Relaxed structures: I4/mmm In(001) on R-3c Ni3C(10-14)

6 cells of In(001) on 2 of Ni3C(10-14), with [110] along [1-210]; the film is strained by −2.8% and −3.6% in the plane and +6.9% along its normal. The learned potential PET-MAD placed the film on the substrate, for up to three pairs of terminations. DFT then relaxed up to 6 Å on each side of the interface, with the rest of the substrate held and the rest of the film rigid, and the same atoms of each slab alone.

The interface (C20In30Ni60), relaxed in r2SCAN+rVV10:
110
Lattice="4.548 0 0 0 13.5238 0 0 0 38.4" pbc="T T F"
C 2.329 1.636 7.582
C 2.219 5.019 7.582
C 2.329 8.398 7.582
C 2.219 11.781 7.582
Ni 2.936 3.353 7.716
Ni 1.607 6.735 7.718
Ni 2.936 10.115 7.716
Ni 1.607 13.497 7.718
Ni 3.823 0.936 8.367
Ni 0.729 4.316 8.368
Ni 3.823 7.698 8.367
Ni 0.729 11.078 8.368
Ni 1.504 2.004 9.188
Ni 3.047 5.387 9.184
Ni 1.504 8.766 9.188
Ni 3.047 12.149 9.184
C 0 1.304 10.036
C 0 4.684 10.036
C 0.001 8.066 10.036
C 0 11.446 10.036
Ni 3.759 2.994 10.066
Ni 0.788 6.374 10.069
Ni 3.759 9.756 10.066
Ni 0.788 13.136 10.069
Ni 3.016 0.603 10.839
Ni 1.534 3.985 10.838
Ni 3.016 7.365 10.839
Ni 1.534 10.747 10.838
Ni 0.742 1.667 11.71
Ni 3.806 5.046 11.71
Ni 0.742 8.429 11.71
Ni 3.806 11.808 11.71
C 2.274 0.966 12.509
Ni 3.067 2.656 12.509
C 2.274 4.347 12.509
Ni 1.481 6.037 12.509
C 2.274 7.728 12.509
Ni 3.067 9.418 12.509
C 2.274 11.109 12.509
Ni 1.481 12.799 12.509
Ni 3.808 0.272 13.317
Ni 0.741 3.653 13.317
Ni 3.808 7.034 13.317
Ni 0.741 10.415 13.317
Ni 1.531 1.33 14.182
Ni 3.022 4.702 14.185
Ni 1.527 8.08 14.185
Ni 3.013 11.47 14.182
C 0.003 0.626 14.991
Ni 3.77 2.315 14.977
C 0.008 4.002 14.995
Ni 0.783 5.692 14.981
C 4.541 7.38 14.994
Ni 3.761 9.071 14.974
C 4.539 10.766 14.987
Ni 0.777 12.455 14.975
Ni 1.565 3.331 15.78
Ni 2.987 6.699 15.775
Ni 1.548 10.083 15.751
Ni 2.988 13.475 15.753
Ni 0.757 0.979 16.659
Ni 3.813 4.352 16.669
Ni 0.738 7.727 16.666
Ni 3.781 11.115 16.654
Ni 3.085 1.965 17.441
Ni 3.048 8.723 17.416
Ni 1.478 12.111 17.419
C 2.284 0.266 17.459
C 2.291 3.648 17.489
Ni 1.478 5.34 17.453
C 2.27 7.022 17.483
C 2.247 10.404 17.455
Ni 0.778 2.962 18.239
Ni 3.787 6.34 18.243
Ni 0.71 9.745 18.191
Ni 3.82 13.116 18.183
Ni 1.529 0.583 19.124
Ni 3.142 3.981 19.119
Ni 1.439 7.406 19.115
Ni 3.003 10.765 19.113
In 3.864 1.535 19.983
In 0.842 5.022 20.023
In 3.734 8.414 19.957
In 0.666 11.745 19.959
In 3.133 3.788 21.755
In 1.429 7.909 21.764
In 2.85 11.02 21.839
In 1.784 0.37 21.857
In 0.972 4.722 23.313
In 3.581 6.929 23.331
In 4.173 1.398 23.488
In 0.46 10.244 23.576
In 2.364 1.266 25.876
In 0.09 3.52 25.876
In 2.364 5.774 25.876
In 0.09 8.028 25.876
In 2.364 10.282 25.876
In 0.09 12.536 25.876
In 0.089 1.26 28.351
In 2.363 3.514 28.351
In 0.089 5.768 28.351
In 2.363 8.022 28.351
In 0.089 10.276 28.351
In 2.363 12.53 28.351
In 2.363 1.264 30.823
In 0.089 3.518 30.823
In 2.363 5.772 30.823
In 0.089 8.026 30.823
In 2.363 10.28 30.823
In 0.089 12.534 30.823

The strained slab of I4/mmm In(001) alone (In30), relaxed in r2SCAN+rVV10:
30
Lattice="4.548 0 0 0 13.5238 0 0 0 23.04" pbc="T T F"
In 2.329 1.272 6.597
In 0.056 3.526 6.587
In 2.329 5.781 6.573
In 0.048 8.034 6.591
In 2.333 10.286 6.601
In 0.061 12.541 6.587
In 0.062 1.272 9.067
In 2.34 3.529 9.056
In 0.063 5.773 9.057
In 2.332 8.023 9.06
In 0.061 10.282 9.067
In 2.34 12.54 9.061
In 2.332 1.279 11.519
In 0.058 3.533 11.519
In 2.332 5.787 11.519
In 0.058 8.041 11.519
In 2.332 10.295 11.519
In 0.058 12.549 11.519
In 0.057 1.274 13.995
In 2.331 3.528 13.995
In 0.057 5.782 13.995
In 2.331 8.036 13.995
In 0.057 10.29 13.995
In 2.331 12.544 13.995
In 2.331 1.277 16.467
In 0.057 3.531 16.467
In 2.331 5.785 16.467
In 0.057 8.039 16.467
In 2.331 10.293 16.467
In 0.057 12.547 16.467

The interface (C20In30Ni60), relaxed in r2SCAN+rVV10:
110
Lattice="4.548 0 0 0 13.5238 0 0 0 36" pbc="T T F"
Ni 1.585 2.009 6.514
Ni 2.967 5.391 6.514
Ni 1.585 8.771 6.514
Ni 2.967 12.153 6.514
C 0.004 1.337 6.99
C 4.545 4.717 6.993
C 0.004 8.098 6.99
C 4.545 11.479 6.993
Ni 3.804 3.026 7.123
Ni 0.745 6.407 7.121
Ni 3.804 9.788 7.123
Ni 0.745 13.169 7.121
Ni 3.052 0.65 7.842
Ni 1.5 4.032 7.841
Ni 3.052 7.412 7.842
Ni 1.5 10.793 7.841
Ni 0.706 1.657 8.767
Ni 3.844 5.037 8.768
Ni 0.706 8.419 8.767
Ni 3.844 11.799 8.768
C 2.271 0.989 9.524
Ni 3.044 2.677 9.547
C 2.278 4.371 9.524
Ni 1.502 6.058 9.545
C 2.271 7.751 9.524
Ni 3.044 9.439 9.547
C 2.278 11.132 9.524
Ni 1.502 12.82 9.545
Ni 3.798 0.284 10.34
Ni 0.751 3.665 10.34
Ni 3.798 7.046 10.34
Ni 0.751 10.427 10.34
Ni 1.534 1.338 11.203
Ni 3.014 4.719 11.203
Ni 1.534 8.1 11.203
Ni 3.014 11.481 11.203
C 0 0.644 12.011
Ni 3.755 2.334 12.011
C 0 4.025 12.011
Ni 0.793 5.715 12.011
C 0 7.406 12.011
Ni 3.755 9.096 12.011
C 0 10.787 12.011
Ni 0.793 12.477 12.011
Ni 1.536 3.317 12.791
Ni 3.011 6.724 12.819
Ni 1.534 10.086 12.825
Ni 3.01 13.467 12.8
Ni 0.746 0.999 13.668
Ni 3.817 4.395 13.677
Ni 0.747 7.762 13.687
Ni 3.812 11.129 13.685
C 2.268 0.304 14.483
Ni 3.063 1.987 14.469
C 2.283 3.681 14.45
Ni 1.512 5.376 14.478
C 2.272 7.076 14.514
Ni 3.063 8.757 14.532
C 2.285 10.446 14.504
Ni 1.501 12.13 14.512
Ni 0.737 2.991 15.236
Ni 3.831 13.131 15.21
Ni 3.842 6.399 15.254
Ni 0.738 9.752 15.288
Ni 1.476 0.72 16.145
Ni 3.018 3.98 16.143
Ni 1.51 7.43 16.216
Ni 3.054 10.797 16.197
C 0.015 3.358 16.895
Ni 0.781 5.038 16.896
C 4.509 13.487 16.885
Ni 3.765 1.677 16.962
C 4.537 6.703 16.963
C 0.016 10.104 16.962
Ni 0.757 11.821 17.02
Ni 3.801 8.401 17.11
Ni 3.048 5.9 17.592
Ni 2.97 12.874 17.578
Ni 1.567 9.513 17.704
Ni 1.491 2.734 17.794
In 1.124 0.465 19.059
In 2.271 7.582 19.267
In 3.619 2.636 19.414
In 1.372 4.757 19.445
In 2.385 11.306 19.446
In 0.028 9.438 19.771
In 3.768 13.19 21.593
In 3.704 4.119 22.043
In 1.336 6.304 22.022
In 1.488 1.8 22.154
In 3.514 8.445 22.295
In 1.344 10.945 22.307
In 3.592 1.808 24.591
In 1.318 4.062 24.591
In 3.592 6.316 24.591
In 1.318 8.57 24.591
In 3.592 10.824 24.591
In 1.318 13.078 24.591
In 1.317 1.802 27.067
In 3.591 4.056 27.067
In 1.317 6.31 27.067
In 3.591 8.564 27.067
In 1.317 10.818 27.067
In 3.591 13.072 27.067
In 3.591 1.805 29.539
In 1.317 4.059 29.539
In 3.591 6.313 29.539
In 1.317 8.567 29.539
In 3.591 10.821 29.539
In 1.317 13.075 29.539

The interface (C20In30Ni60), relaxed in r2SCAN+rVV10:
110
Lattice="4.548 0 0 0 13.5238 0 0 0 38.4" pbc="T T F"
Ni 3.479 0.908 7.509
Ni 1.071 4.288 7.508
Ni 3.479 7.67 7.509
Ni 1.071 11.05 7.508
Ni 1.525 2.062 8.229
Ni 3.025 5.443 8.227
Ni 1.525 8.824 8.229
Ni 3.025 12.205 8.227
C 0.007 1.329 8.872
Ni 3.724 3.028 8.943
C 4.543 4.71 8.871
Ni 0.825 6.408 8.942
C 0.007 8.091 8.872
Ni 3.724 9.79 8.943
C 4.543 11.472 8.871
Ni 0.825 13.17 8.942
Ni 3.03 0.623 9.823
Ni 1.52 4.005 9.822
Ni 3.03 7.385 9.823
Ni 1.52 10.767 9.822
Ni 0.715 1.656 10.629
Ni 3.833 5.036 10.629
Ni 0.715 8.418 10.629
Ni 3.833 11.798 10.629
C 2.256 0.989 11.45
C 2.292 4.371 11.449
C 2.256 7.751 11.45
C 2.292 11.133 11.449
Ni 3.063 2.671 11.46
Ni 1.483 6.052 11.46
Ni 3.063 9.433 11.46
Ni 1.483 12.814 11.46
Ni 3.795 0.28 12.261
Ni 0.754 3.661 12.261
Ni 3.795 7.042 12.261
Ni 0.754 10.423 12.261
Ni 1.534 1.338 13.119
Ni 3.014 4.719 13.119
Ni 1.534 8.1 13.119
Ni 3.014 11.481 13.119
C 0 0.644 13.927
Ni 3.755 2.334 13.927
C 0 4.025 13.927
Ni 0.793 5.715 13.927
C 0 7.406 13.927
Ni 3.755 9.096 13.927
C 0 10.787 13.927
Ni 0.793 12.477 13.927
Ni 1.533 3.326 14.735
Ni 3.016 6.705 14.726
Ni 1.528 10.077 14.711
Ni 3.018 13.467 14.724
Ni 0.751 1.004 15.602
Ni 3.813 4.379 15.609
Ni 0.739 7.76 15.598
Ni 3.788 11.154 15.593
C 2.287 0.307 16.39
Ni 3.073 1.996 16.406
C 2.28 3.687 16.407
Ni 1.489 5.378 16.397
C 2.273 7.072 16.39
Ni 3.053 8.764 16.409
C 2.249 10.453 16.369
Ni 1.473 12.144 16.386
Ni 0.757 2.99 17.227
Ni 3.802 6.388 17.201
Ni 0.715 9.741 17.179
Ni 3.818 13.158 17.212
Ni 1.575 0.649 18.102
Ni 2.973 4.051 18.108
Ni 1.531 7.476 18.082
Ni 2.948 10.829 18.073
C 4.531 3.393 18.826
C 0.03 6.787 18.808
C 4.468 10.159 18.763
Ni 0.672 11.814 18.849
C 0.049 0.013 18.855
Ni 3.882 1.686 18.906
Ni 0.659 5.077 18.861
Ni 3.848 8.444 19.028
In 1.69 9.539 20.14
In 2.662 6.103 20.157
In 2.897 12.56 20.173
In 1.774 1.923 20.469
In 4.267 3.868 21.254
In 3.984 8.512 21.768
In 2.048 13.059 22.954
In 4.348 11.118 23.343
In 4.295 1.472 23.492
In 1.971 3.799 23.483
In 4.199 6.05 23.497
In 1.796 8.493 23.733
In 1.84 1.606 25.999
In 4.114 3.86 25.999
In 1.84 6.114 25.999
In 4.114 8.368 25.999
In 1.84 10.622 25.999
In 4.114 12.876 25.999
In 4.113 1.6 28.474
In 1.839 3.854 28.474
In 4.113 6.108 28.474
In 1.839 8.362 28.474
In 4.113 10.616 28.474
In 1.839 12.87 28.474
In 1.838 1.604 30.946
In 4.112 3.858 30.946
In 1.838 6.112 30.946
In 4.112 8.366 30.946
In 1.838 10.62 30.946
In 4.112 12.873 30.946
